Relaxed structures: Cmc21 Ge2ON2(110) on Pnma GdScO3(110)

2 cells of Ge2ON2(110) on 1 of GdScO3(110), with [1-10] along [001]; the film is strained by −0.3% and −4.4% in the plane and +1.1% along its normal. The learned potential PET-MAD placed the film on the substrate, for up to three pairs of terminations. DFT then relaxed up to 6 Å on each side of the interface, with the rest of the substrate held and the rest of the film rigid, and the same atoms of each slab alone.

The interface (16 Gd, 32 Ge, 32 N, 64 O and 16 Sc atoms), relaxed in r2SCAN+rVV10:
160
Lattice="5.4513 0 0 0 9.773 0 0 0 51.2" pbc="T T F"
O 0.707 5.683 6.835
Gd 2.661 5.279 7.401
O 3.465 7.31 7.369
O 3.905 3.259 7.549
Sc 5.277 6.836 8.086
Sc 2.583 2.095 8.377
O 1.358 0.517 8.584
O 1.79 3.822 9.047
Gd 2.694 8.535 9.062
O 4.29 5.502 9.312
O 1.557 6.651 9.416
Gd 5.114 3.49 9.463
O 4.806 8.36 9.58
O 3.841 1.464 9.786
Sc 0.119 0.343 10.331
Sc 2.611 5.218 10.506
O 1.7 9.027 11.068
O 0.758 2.154 11.219
Gd 0.074 7.066 11.314
O 3.744 3.739 11.506
O 1.027 5.046 11.749
O 3.398 6.632 11.847
Gd 2.862 1.687 11.89
O 4.422 9.542 12.135
Sc 0 3.542 12.729
Sc 2.726 8.429 12.729
O 1.041 7.361 13.329
O 2.046 0.432 13.648
Gd 2.626 5.353 13.6
O 4.41 2.096 13.85
O 1.685 3.303 13.931
O 4.771 4.967 14.133
Gd 5.352 0.046 14.18
O 3.767 7.811 14.451
Sc 2.726 1.857 15.052
Sc 0 6.743 15.052
O 1.685 5.675 15.652
Gd 0.1 3.667 15.923
O 0.68 8.519 15.971
O 3.767 0.41 16.173
O 1.041 1.617 16.253
O 3.406 3.281 16.455
Gd 2.825 8.133 16.503
O 4.41 6.126 16.774
Sc 0 0.171 17.374
Sc 2.726 5.057 17.374
O 1.041 3.989 17.975
Gd 2.626 1.981 18.246
O 2.046 6.834 18.294
O 4.41 8.498 18.495
O 1.685 9.704 18.576
O 4.771 1.595 18.778
Gd 5.352 6.447 18.826
O 3.767 4.44 19.097
Sc 0 3.372 19.697
Sc 2.726 8.258 19.697
O 1.702 2.275 20.334
Gd 0.084 0.33 20.641
O 0.678 5.122 20.574
O 3.776 6.817 20.753
O 1.047 8.047 20.863
Gd 2.832 4.789 21.163
O 3.402 9.655 21.241
O 4.484 2.622 21.403
Sc 0.004 6.587 21.908
Sc 2.732 1.686 21.972
O 1.019 0.798 22.804
O 2.261 3.399 22.917
O 4.434 5.121 22.983
O 1.691 6.179 22.974
Gd 2.652 8.161 22.985
O 4.885 8.133 23.268
Gd 0.097 3.203 23.429
Sc 2.786 4.793 24.371
Sc 0.034 9.662 24.428
O 4.183 1.648 24.527
O 3.426 6.658 24.879
O 1.521 8.51 24.864
O 0.971 4.489 25.007
Gd 0.257 6.525 24.97
Ge 3.607 2.231 26.142
N 3.785 4.011 26.087
N 4.127 9.024 26.182
Ge 3.247 7.498 26.403
O 1.935 1.719 26.566
O 1.731 6.743 26.876
N 4.549 6.492 27.389
N 4.689 1.683 27.515
Ge 4.38 4.679 27.663
Ge 4.497 9.7 27.811
Ge 0.893 2.341 27.901
N 0.626 4.102 28.193
Ge 0.586 7.207 28.155
N 0.612 8.975 28.369
O 3.372 4.33 29.082
O 3.376 9.17 29.073
N 1.466 1.684 29.534
Ge 1.722 4.743 29.512
N 1.38 6.511 29.602
Ge 1.774 9.68 29.565
Ge 1.065 2.332 31.22
N 1.395 4.099 31.2
Ge 1.065 7.219 31.22
N 1.406 8.991 31.212
O 4.877 1.873 31.625
O 4.877 6.76 31.625
N 2.164 1.663 32.512
N 2.164 6.55 32.512
Ge 2.012 4.776 32.788
Ge 2.012 9.663 32.788
Ge 3.804 2.34 32.933
Ge 3.804 7.226 32.933
N 3.655 4.109 33.211
N 3.655 8.996 33.211
O 0.962 4.321 34.119
O 0.962 9.207 34.119
N 4.432 1.662 34.509
Ge 4.76 4.78 34.501
N 4.432 6.549 34.509
Ge 4.76 9.667 34.501
Ge 4.077 2.332 36.164
N 4.386 4.107 36.157
Ge 4.077 7.219 36.164
N 4.386 8.993 36.157
O 2.438 1.873 36.57
O 2.438 6.76 36.57
N 5.176 1.663 37.457
N 5.176 6.55 37.457
Ge 5.024 4.776 37.733
Ge 5.024 9.663 37.733
Ge 1.364 2.34 37.878
Ge 1.364 7.226 37.878
N 1.215 4.109 38.156
N 1.215 8.996 38.156
O 3.974 4.321 39.064
O 3.974 9.207 39.064
Ge 2.32 4.78 39.446
Ge 2.32 9.667 39.446
N 1.993 1.662 39.453
N 1.993 6.549 39.453
Ge 1.572 2.329 41.097
N 1.902 4.106 41.091
Ge 1.572 7.216 41.097
N 1.902 8.993 41.091
O 5.36 1.899 41.444
O 5.36 6.785 41.444
N 2.677 1.664 42.398
N 2.677 6.551 42.398
Ge 2.569 4.775 42.645
Ge 2.569 9.662 42.645
Ge 4.342 2.302 42.856
Ge 4.342 7.189 42.856
N 4.199 4.092 43.044
N 4.199 8.979 43.044
Ge 5.386 0.095 44.023
O 1.503 4.252 43.982
Ge 5.386 4.982 44.023
O 1.503 9.138 43.982
N 5.029 1.727 44.422
N 5.029 6.613 44.422

The strained slab of Cmc21 Ge2ON2(110) alone (32 Ge, 32 N and 16 O atoms), relaxed in r2SCAN+rVV10:
80
Lattice="5.4513 0 0 0 9.773 0 0 0 32" pbc="T T F"
N 3.782 4.172 6.905
N 3.782 9.058 6.905
Ge 3.434 2.532 7.294
Ge 3.433 7.419 7.294
O 1.873 1.783 7.351
O 1.873 6.67 7.351
N 4.633 1.64 8.273
N 4.633 6.526 8.273
Ge 4.488 4.739 8.465
Ge 4.488 9.625 8.465
Ge 0.809 2.324 8.682
Ge 0.809 7.21 8.682
N 0.703 4.098 8.927
N 0.703 8.985 8.927
O 3.474 4.336 9.883
O 3.474 9.223 9.883
N 1.475 1.653 10.232
Ge 1.81 4.762 10.228
N 1.475 6.54 10.232
Ge 1.81 9.649 10.228
Ge 1.073 2.324 11.882
N 1.39 4.098 11.875
Ge 1.073 7.21 11.882
N 1.39 8.985 11.875
O 4.886 1.865 12.288
O 4.886 6.752 12.288
N 2.173 1.655 13.175
N 2.173 6.541 13.175
Ge 2.02 4.768 13.451
Ge 2.02 9.654 13.451
Ge 3.812 2.332 13.596
Ge 3.812 7.218 13.596
N 3.663 4.101 13.874
N 3.663 8.987 13.874
O 0.97 4.312 14.782
O 0.97 9.199 14.782
N 4.44 1.654 15.171
Ge 4.768 4.772 15.164
N 4.44 6.54 15.171
Ge 4.768 9.658 15.164
Ge 4.085 2.324 16.827
N 4.394 4.099 16.819
Ge 4.085 7.21 16.827
N 4.394 8.985 16.819
O 2.446 1.865 17.233
O 2.446 6.752 17.233
N 5.185 1.655 18.12
N 5.185 6.541 18.12
Ge 5.032 4.768 18.396
Ge 5.032 9.654 18.396
Ge 1.373 2.332 18.541
Ge 1.373 7.218 18.541
N 1.224 4.101 18.819
N 1.224 8.987 18.819
O 3.982 4.312 19.727
O 3.982 9.199 19.727
N 2.001 1.654 20.116
Ge 2.329 4.772 20.109
N 2.001 6.54 20.116
Ge 2.329 9.658 20.109
Ge 1.58 2.321 21.76
N 1.91 4.098 21.754
Ge 1.58 7.207 21.76
N 1.91 8.984 21.754
O 5.369 1.89 22.107
O 5.369 6.777 22.107
N 2.685 1.656 23.061
N 2.685 6.543 23.061
Ge 2.578 4.767 23.308
Ge 2.578 9.653 23.308
Ge 4.351 2.294 23.519
Ge 4.351 7.181 23.519
N 4.207 4.084 23.707
N 4.207 8.97 23.707
O 1.512 4.243 24.644
O 1.512 9.13 24.644
Ge 5.395 0.087 24.686
Ge 5.395 4.973 24.686
N 5.038 1.718 25.085
N 5.038 6.605 25.085

The interface (16 Gd, 32 Ge, 32 N, 64 O and 16 Sc atoms), relaxed in r2SCAN+rVV10:
160
Lattice="5.4513 0 0 0 9.773 0 0 0 51.2" pbc="T T F"
Gd 5.375 0.521 6.762
O 0.87 8.329 6.849
O 3.296 0.3 6.934
O 4.714 2.641 7.259
Sc 2.9 2.1 7.93
Sc 0.083 6.921 7.958
O 1.106 0.939 8.506
Gd 2.503 8.824 8.627
O 2.061 3.769 8.702
O 4.594 5.444 9.018
O 1.663 6.761 9.086
Gd 0.001 3.383 9.224
O 4.682 8.322 9.152
O 3.759 1.384 9.584
Sc 2.783 5.214 9.992
Sc 5.447 0.323 10.219
O 1.646 9.017 10.719
O 0.696 2.107 11.038
Gd 0.11 6.95 11.019
O 3.778 3.768 11.213
O 1.114 4.98 11.33
O 3.432 6.636 11.52
Gd 2.821 1.779 11.596
O 4.394 9.528 11.865
Sc 0 3.542 12.406
Sc 2.726 8.429 12.406
O 1.041 7.361 13.006
O 2.046 0.432 13.325
Gd 2.626 5.353 13.277
O 4.41 2.096 13.527
O 1.685 3.303 13.607
O 4.771 4.967 13.809
Gd 5.352 0.046 13.857
O 3.767 7.811 14.128
Sc 2.726 1.857 14.728
Sc 0 6.743 14.728
O 1.685 5.675 15.329
Gd 0.1 3.667 15.6
O 0.68 8.519 15.648
O 3.767 0.41 15.85
O 1.041 1.617 15.93
O 3.406 3.281 16.132
Gd 2.825 8.133 16.18
O 4.41 6.126 16.451
Sc 0 0.171 17.051
Sc 2.726 5.057 17.051
O 1.041 3.989 17.652
Gd 2.626 1.981 17.923
O 2.046 6.834 17.97
O 4.41 8.498 18.172
O 1.685 9.704 18.253
O 4.771 1.595 18.455
Gd 5.352 6.447 18.503
O 3.767 4.44 18.774
Sc 0 3.372 19.374
Sc 2.726 8.258 19.374
O 1.685 2.257 19.994
Gd 0.095 0.31 20.248
O 0.604 5.133 20.305
O 3.806 6.879 20.473
O 1.062 8.017 20.606
Gd 2.78 4.869 20.772
O 3.391 9.682 20.81
O 4.495 2.547 21.02
Sc 2.779 1.684 21.686
Sc 5.417 6.567 21.802
O 1.106 0.622 22.418
O 2.173 3.484 22.457
Gd 2.565 8.284 22.524
O 4.307 5.066 22.594
O 1.811 6.189 22.706
Gd 5.409 3.133 22.966
O 4.692 8.11 23.011
O 3.991 1.28 23.656
Sc 2.732 4.845 23.939
Sc 0.012 9.657 23.915
O 1.572 8.491 24.581
O 1.485 3.233 24.766
O 4.307 3.844 24.911
Gd 3.163 1.927 25.753
Ge 0.441 4.035 25.956
N 1.031 5.681 26.121
N 1.018 0.726 26.225
Ge 1.512 8.741 26.34
O 3.217 8.375 26.655
N 5.111 3.008 27.227
O 2.367 3.296 27.254
N 0.422 8.026 27.627
Ge 0.416 1.465 27.8
Ge 0.521 6.197 27.768
Ge 3.761 3.892 28.109
Ge 4.236 8.696 28.072
N 4.182 0.731 28.225
N 4.258 5.62 28.294
O 1.42 1.121 29.214
O 1.553 5.812 29.181
Ge 3.124 1.392 29.616
Ge 3.184 6.303 29.622
N 3.543 8.072 29.637
N 3.546 3.132 29.72
N 3.538 0.718 31.265
Ge 3.92 3.849 31.306
N 3.578 5.625 31.28
Ge 3.92 8.735 31.306
O 0.107 3.39 31.712
O 0.107 8.276 31.712
N 2.821 3.18 32.599
N 2.821 8.066 32.599
Ge 2.973 1.406 32.875
Ge 2.973 6.293 32.875
Ge 1.181 3.856 33.02
Ge 1.181 8.743 33.02
N 1.33 0.739 33.298
N 1.33 5.625 33.298
O 4.023 0.951 34.206
O 4.023 5.837 34.206
Ge 0.225 1.41 34.588
N 0.553 3.179 34.596
Ge 0.225 6.297 34.588
N 0.553 8.065 34.596
N 0.599 0.737 36.243
N 0.599 5.624 36.243
Ge 0.908 3.849 36.251
Ge 0.908 8.735 36.251
O 2.547 3.39 36.657
O 2.547 8.276 36.657
N 5.26 3.18 37.544
N 5.26 8.066 37.544
Ge 5.412 1.406 37.82
Ge 5.412 6.293 37.82
Ge 3.621 3.856 37.965
Ge 3.621 8.743 37.965
N 3.77 0.739 38.243
N 3.77 5.625 38.243
O 1.011 0.951 39.151
O 1.011 5.837 39.151
Ge 2.664 1.41 39.533
N 2.992 3.179 39.541
Ge 2.664 6.297 39.533
N 2.992 8.065 39.541
N 3.083 0.736 41.178
Ge 3.413 3.845 41.184
N 3.083 5.623 41.178
Ge 3.413 8.732 41.184
O 5.076 3.415 41.531
O 5.076 8.302 41.531
N 2.308 3.181 42.485
N 2.308 8.067 42.485
Ge 2.415 1.405 42.732
Ge 2.415 6.292 42.732
Ge 0.643 3.819 42.943
Ge 0.643 8.706 42.943
N 0.786 0.722 43.131
N 0.786 5.609 43.131
O 3.482 0.882 44.069
Ge 5.05 1.612 44.11
O 3.482 5.768 44.069
Ge 5.05 6.498 44.11
N 5.407 3.243 44.509
N 5.407 8.13 44.509
